Relaxed surfaces of MgSc2Se4 (Fd-3m)

Miller indices refer to the conventional cell with roughly a = 11.1 Å. A slab's termination, or an adsorbate's site, needn't be the most stable one. Unless it was free, the lattice is the bulk crystal's, which may come from another functional.

A (100) slab (8 Mg, 16 Sc and 32 Se atoms), relaxed in r2SCAN+rVV10 with the first 26 atoms held:
56
Lattice="7.8735 0 0 0 15.7471 0 0 0 26.0349" pbc="T T F"
Se 1.852 1.968 11.543
Se 6.022 1.968 11.543
Se 1.852 9.842 11.543
Se 6.022 9.842 11.543
Sc 0 0 11.626
Sc 0 3.937 11.626
Sc 0 7.874 11.626
Sc 0 11.81 11.626
Se 1.852 5.905 11.708
Se 6.022 5.905 11.708
Se 1.852 13.779 11.708
Se 6.022 13.779 11.708
Mg 3.937 1.968 13.017
Mg 3.937 9.842 13.017
Se 0 4.053 14.327
Se 0 7.757 14.327
Se 0 11.927 14.327
Se 0 15.631 14.327
Sc 1.968 5.905 14.409
Sc 5.905 5.905 14.409
Sc 1.968 13.779 14.409
Sc 5.905 13.779 14.409
Se 3.937 4.053 14.492
Se 3.937 7.757 14.492
Se 3.937 11.927 14.492
Se 3.937 15.631 14.492
Se 3.685 0.005 8.567
Se 3.89 3.698 8.627
Se 3.894 8.109 8.628
Se 3.691 11.798 8.564
Mg 1.561 13.785 8.794
Se 7.812 0.057 8.879
Se 7.764 3.704 8.907
Se 7.767 8.104 8.914
Se 7.819 11.754 8.886
Sc 1.908 2.007 8.984
Sc 5.794 1.953 8.992
Sc 1.912 9.801 8.986
Sc 5.793 9.859 8.993
Mg 3.941 5.902 10.021
Mg 4.177 13.774 10.095
Mg 0.002 1.986 15.976
Mg 7.871 7.954 16.907
Mg 7.87 11.716 16.917
Sc 3.935 7.952 17.035
Sc 3.934 11.724 17.038
Sc 3.938 0.06 17.054
Sc 3.937 3.892 17.051
Se 2.065 13.655 17.145
Se 2.07 6.031 17.168
Se 5.8 6.032 17.171
Se 5.8 13.653 17.156
Se 2.166 1.968 17.401
Se 5.708 1.969 17.397
Se 1.984 9.847 17.449
Se 5.885 9.847 17.446

A (111) slab (8 Mg, 16 Sc and 32 Se atoms), relaxed in r2SCAN+rVV10:
56
Lattice="7.8735 0 0 0 13.6374 0 0 0 27.7574" pbc="T T F"
Sc 5.905 3.345 8.04
Se 1.968 8.03 8.903
Se 0.125 11.346 8.949
Se 3.812 11.346 8.949
Se 5.905 1.136 9.125
Se 3.964 4.471 9.051
Se 7.846 4.471 9.051
Se 5.905 7.911 9.103
Se 1.968 1.179 9.214
Mg 5.905 12.175 9.963
Mg 1.968 5.894 10.137
Sc 0.06 9.131 10.338
Sc 3.877 9.131 10.338
Sc 1.968 12.421 10.451
Sc 5.905 5.821 10.609
Sc 0.089 2.17 10.721
Sc 3.848 2.17 10.721
Se 5.905 3.432 11.986
Se 1.968 10.19 11.954
Se 3.967 6.865 12.142
Se 7.843 6.865 12.142
Se 5.905 10.167 12.111
Se 0.097 0.009 12.286
Se 3.84 0.009 12.286
Se 1.968 3.33 12.272
Mg 1.968 5.71 13.327
Mg 5.905 12.46 13.336
Sc 5.905 8.073 13.778
Sc 1.968 1.018 13.98
Mg 5.905 3.381 14.43
Mg 1.968 10.269 14.421
Se 5.905 5.761 15.486
Se 4.034 9.082 15.471
Se 7.776 9.082 15.471
Se 0.03 2.227 15.616
Se 3.907 2.227 15.616
Se 1.968 12.562 15.646
Se 1.968 5.66 15.771
Se 5.905 12.539 15.803
Sc 4.026 6.921 17.036
Sc 7.785 6.921 17.036
Sc 1.968 3.271 17.149
Sc 5.905 10.308 17.306
Sc 3.997 13.598 17.42
Sc 7.814 13.598 17.42
Mg 5.905 3.197 17.62
Mg 1.968 10.554 17.794
Se 5.905 7.913 18.544
Se 1.968 7.956 18.632
Se 1.968 1.181 18.654
Se 0.027 4.62 18.707
Se 3.91 4.62 18.707
Se 4.062 11.383 18.809
Se 7.748 11.383 18.809
Se 5.905 1.062 18.854
Sc 1.968 5.747 19.717

A (100) slab (4 Mg, 8 Sc and 16 Se atoms), relaxed in r2SCAN+rVV10 with the first 14 atoms held:
28
Lattice="7.8735 0 0 0 7.8735 0 0 0 24.7254" pbc="T T F"
Mg 1.968 3.937 10.234
Se 5.905 1.852 11.543
Se 5.905 6.022 11.543
Sc 0 0 11.626
Sc 3.937 0 11.626
Se 1.968 1.852 11.708
Se 1.968 6.022 11.708
Mg 5.905 3.937 13.017
Se 0.116 0 14.327
Se 3.82 0 14.327
Sc 1.968 1.968 14.409
Sc 1.968 5.905 14.409
Se 0.116 3.937 14.492
Se 3.82 3.937 14.492
Se 4.031 3.937 8.636
Se 7.779 3.937 8.636
Se 4.277 0 8.698
Se 7.533 0 8.698
Sc 5.905 2.16 9.02
Sc 5.905 5.714 9.02
Mg 1.968 0 9.272
Mg 5.905 0 16.124
Se 1.968 2.089 17.017
Se 1.968 5.784 17.017
Sc 3.949 3.937 17.069
Sc 7.861 3.937 17.069
Se 5.905 2.173 17.404
Se 5.905 5.7 17.404

A (310) slab (12 Mg, 24 Sc and 48 Se atoms), relaxed in r2SCAN+rVV10 with the first 32 atoms held:
84
Lattice="11.1349 0 0 0 17.6058 0 0 0 24.7394" pbc="T T F"
Se 11.053 6.214 10.247
Se 5.65 15.017 10.247
Sc 5.567 0 11.023
Se 2.866 0.104 10.971
Sc 0 8.803 11.023
Se 2.701 8.907 10.971
Se 8.434 8.699 11.075
Se 8.269 17.502 11.075
Se 5.485 2.589 11.799
Se 0.082 11.392 11.799
Sc 2.784 2.641 11.904
Mg 4.176 7.042 11.904
Sc 2.784 11.444 11.904
Mg 1.392 15.845 11.904
Se 0.082 2.693 12.008
Se 5.485 11.496 12.008
Se 8.434 5.386 12.732
Se 8.269 14.189 12.732
Se 2.701 5.178 12.836
Sc 0 5.282 12.784
Se 2.866 13.98 12.836
Sc 5.567 14.085 12.784
Se 11.053 7.871 13.56
Se 5.65 16.673 13.56
Mg 6.959 3.521 13.664
Sc 8.351 7.923 13.664
Mg 9.743 12.324 13.664
Sc 8.351 16.725 13.664
Se 5.65 7.975 13.768
Se 11.053 16.778 13.768
Se 2.701 1.865 14.492
Se 2.866 10.668 14.492
Se 3.047 7.348 7.204
Se 2.52 16.151 7.204
Se 8.013 7.126 7.525
Se 8.689 15.929 7.525
Sc 5.604 7.567 7.93
Sc 11.098 16.37 7.93
Se 0.233 1.261 8.249
Se 5.335 10.064 8.249
Sc 2.824 0.857 8.489
Se 5.467 0.899 8.5
Se 0.1 9.702 8.5
Sc 2.744 9.66 8.489
Mg 1.959 5.771 8.802
Mg 3.609 14.574 8.802
Se 8.211 3.665 9.061
Se 8.491 12.468 9.061
Se 2.961 3.48 9.269
Se 2.607 12.283 9.269
Sc 5.688 3.349 9.366
Sc 11.015 12.152 9.366
Sc 8.298 6.173 9.861
Sc 8.404 14.976 9.861
Mg 9.653 1.845 10.042
Mg 7.049 10.648 10.042
Se 5.575 6.042 10.062
Se 11.128 14.845 10.062
Se 8.415 1.64 14.637
Sc 0.004 1.762 14.638
Se 8.288 10.443 14.637
Sc 5.563 10.565 14.638
Sc 2.877 4.494 15.292
Sc 2.691 13.297 15.292
Se 0.147 4.341 15.437
Se 5.42 13.144 15.437
Mg 4.125 0.115 15.559
Mg 1.442 8.918 15.559
Se 5.445 4.388 15.656
Se 0.123 13.191 15.656
Sc 5.409 7.005 16.117
Sc 0.158 15.808 16.117
Se 8.133 6.802 16.178
Se 8.569 15.604 16.178
Mg 10.716 6.681 16.257
Mg 5.986 15.483 16.257
Se 2.785 6.857 16.44
Se 2.783 15.66 16.44
Sc 8.344 0.438 16.902
Sc 8.358 9.241 16.902
Se 10.931 0.67 17.156
Se 5.771 9.473 17.156
Se 5.819 0.139 17.474
Se 10.883 8.942 17.474

A (311) slab (8 Mg, 16 Sc and 32 Se atoms), relaxed in r2SCAN+rVV10 with the first 22 atoms held:
56
Lattice="7.8735 0 0 -3.9368 13.0568 0 0 0 28.3292" pbc="T T F"
Sc 0 3.561 11.721
Sc 3.937 3.561 11.721
Sc 1.968 10.089 11.721
Mg -1.968 7.715 12.141
Se 1.968 5.271 12.436
Se 5.905 5.201 12.585
Se 0.116 11.835 12.635
Se 3.82 11.835 12.635
Sc 5.905 0.593 13.4
Se -0.116 2.409 14.165
Se 4.053 2.409 14.165
Se 1.968 9.043 14.214
Se -1.968 8.973 14.363
Mg 1.968 6.528 14.659
Sc 5.905 4.154 15.078
Sc 0 10.683 15.078
Sc 3.937 10.683 15.078
Mg 1.968 1.78 15.498
Se 1.968 12.393 15.794
Se -1.968 12.323 15.943
Se -0.116 5.9 15.992
Se 4.053 5.9 15.992
Se 3.611 1.431 7.157
Se -1.95 8.074 7.264
Se 2.01 7.875 7.664
Sc 2.282 2.938 8.542
Mg 6.056 5.928 8.467
Sc -0.012 9.397 8.523
Sc 4.016 9.43 8.533
Se -1.906 11.22 8.948
Mg 4.772 0.412 9.095
Se 0.209 4.576 9.108
Se 1.969 11.161 9.17
Se 3.939 4.782 9.264
Sc 1.979 6.523 9.935
Se 0.126 8.244 10.843
Se 2.013 1.836 10.863
Se 5.906 1.841 10.946
Se 3.815 8.292 10.852
Mg -2.004 12.274 11.237
Sc -1.909 7.658 16.876
Se 5.817 3.071 17.54
Se 4.077 9.511 17.504
Se 1.972 3.094 17.648
Se -0.117 9.588 17.575
Mg 5.653 0.552 18.178
Mg 1.978 8.365 18.308
Sc 3.943 4.892 18.355
Sc -2.016 11.406 18.372
Sc -0.036 4.682 18.679
Se 5.868 6.447 19.189
Se 3.798 12.653 19.334
Se 2.015 6.234 19.507
Se -0.38 13.026 19.566
Sc 1.439 1.574 19.699
Se 0.079 3.305 20.825
